Relaxed structures: Ru(0001) on Ta2O5(111) (B-type pentoxide structure)

The metal film is strained to fit the substrate, and the learned potential PET-MAD placed it. DFT then relaxed the substrate's upper half and the film's two nearest planes, with the rest of the film rigid.

The substrate's slab alone (30 O and 12 Ta atoms), relaxed in r2SCAN+rVV10:
42
Lattice="6.8346 0 0 -0.4528 7.3254 0 0 0 28.5635" pbc="T T F"
O 2.643 1.044 5.5
O 0.061 6.979 5.936
O 2.413 4.797 5.952
O 0.587 2.85 6.247
Ta 2.49 2.67 6.421
O 4.475 2.781 6.409
Ta 2.071 6.576 6.381
O 3.934 6.971 7.013
O 5.806 4.953 7.202
Ta 5.79 6.835 7.433
Ta 5.96 3.128 7.468
O 1.188 6.394 7.989
O 2.382 2.05 8.139
O 6.637 1.28 8.318
O 0.588 3.772 9.036
O 4.845 3.111 9.109
O 5.779 6.126 9.492
Ta 1.219 1.891 9.84
O 2.915 5.445 9.83
Ta 1.007 5.528 9.813
O 1.555 0.135 10.263
O 4.431 0.711 10.404
O 2.632 2.698 10.835
Ta 4.567 2.664 10.826
Ta 4.35 6.279 10.81
O 6.557 2.119 11.063
O 0.638 5.052 11.563
O 4.915 4.396 11.655
O 5.676 6.857 12.308
O 3.089 6.134 12.485
O 4.502 1.791 12.825
O 1.654 1.272 13.104
Ta 6.527 1.281 13.231
Ta 6.376 5.017 13.224
O 6.571 3.217 13.564
Ta 3.124 1.743 14.068
Ta 2.981 5.636 14.207
O 0.999 5.575 14.254
O 4.85 5.325 14.394
O 2.88 3.531 14.565
O 6.26 0.808 14.876
O 3.373 0.105 15.022

The substrate's slab alone (30 O and 12 Ta atoms), relaxed in r2SCAN+rVV10:
42
Lattice="6.8346 0 0 -0.4528 7.3254 0 0 0 28.5635" pbc="T T F"
O 2.643 1.044 5.5
O 0.061 6.979 5.936
O 2.413 4.797 5.952
O 0.587 2.85 6.247
Ta 2.49 2.67 6.421
O 4.475 2.781 6.409
Ta 2.071 6.576 6.381
O 3.934 6.971 7.013
O 5.806 4.953 7.202
Ta 5.79 6.835 7.433
Ta 5.96 3.128 7.468
O 1.188 6.394 7.989
O 2.382 2.05 8.139
O 6.637 1.28 8.318
O 0.588 3.772 9.036
O 4.845 3.111 9.109
O 5.779 6.126 9.492
Ta 1.219 1.891 9.84
O 2.915 5.445 9.83
Ta 1.007 5.528 9.813
O 1.555 0.135 10.263
O 4.431 0.711 10.404
O 2.602 2.733 10.811
Ta 4.529 2.683 10.839
Ta 4.335 6.288 10.827
O 6.577 2.06 11.168
O 4.949 4.407 11.632
O 0.685 5.067 11.561
O 5.734 6.898 12.345
O 3.158 6.123 12.532
O 4.341 1.796 12.663
Ta 6.573 1.354 13.222
Ta 6.421 5.06 13.211
O 6.568 3.235 13.467
O 1.595 1.213 13.639
Ta 3.052 5.515 14.248
Ta 3.457 1.607 14.268
O 1.064 5.409 14.27
O 4.954 5.336 14.426
O 5.471 1.205 14.716
O 3.12 3.386 14.707
O 2.893 7.147 15.161

The strained film alone (32 Ru atoms), relaxed in r2SCAN+rVV10:
32
Lattice="6.8346 0 0 -0.4528 7.3254 0 0 0 28.5635" pbc="T T F"
Ru 4.232 0.722 17.149
Ru -0.096 1.637 17.149
Ru 2.41 2.553 17.148
Ru 4.917 3.469 17.149
Ru 0.588 4.384 17.149
Ru 3.095 5.3 17.149
Ru 5.601 6.216 17.148
Ru 1.273 7.131 17.149
Ru 5.724 0.429 19.202
Ru 1.396 1.345 19.202
Ru 3.902 2.26 19.202
Ru 6.409 3.176 19.202
Ru 2.08 4.092 19.202
Ru 4.587 5.007 19.202
Ru 0.258 5.923 19.202
Ru 2.765 6.839 19.202
Ru 4.222 0.732 21.335
Ru 6.728 1.647 21.335
Ru 2.4 2.563 21.335
Ru 4.906 3.479 21.335
Ru 0.578 4.394 21.335
Ru 3.084 5.31 21.335
Ru 5.591 6.226 21.335
Ru 1.262 7.141 21.335
Ru 5.665 0.426 23.463
Ru 1.336 1.342 23.463
Ru 3.843 2.258 23.463
Ru 6.349 3.173 23.463
Ru 2.021 4.089 23.463
Ru 4.527 5.005 23.463
Ru 0.199 5.92 23.463
Ru 2.705 6.836 23.463
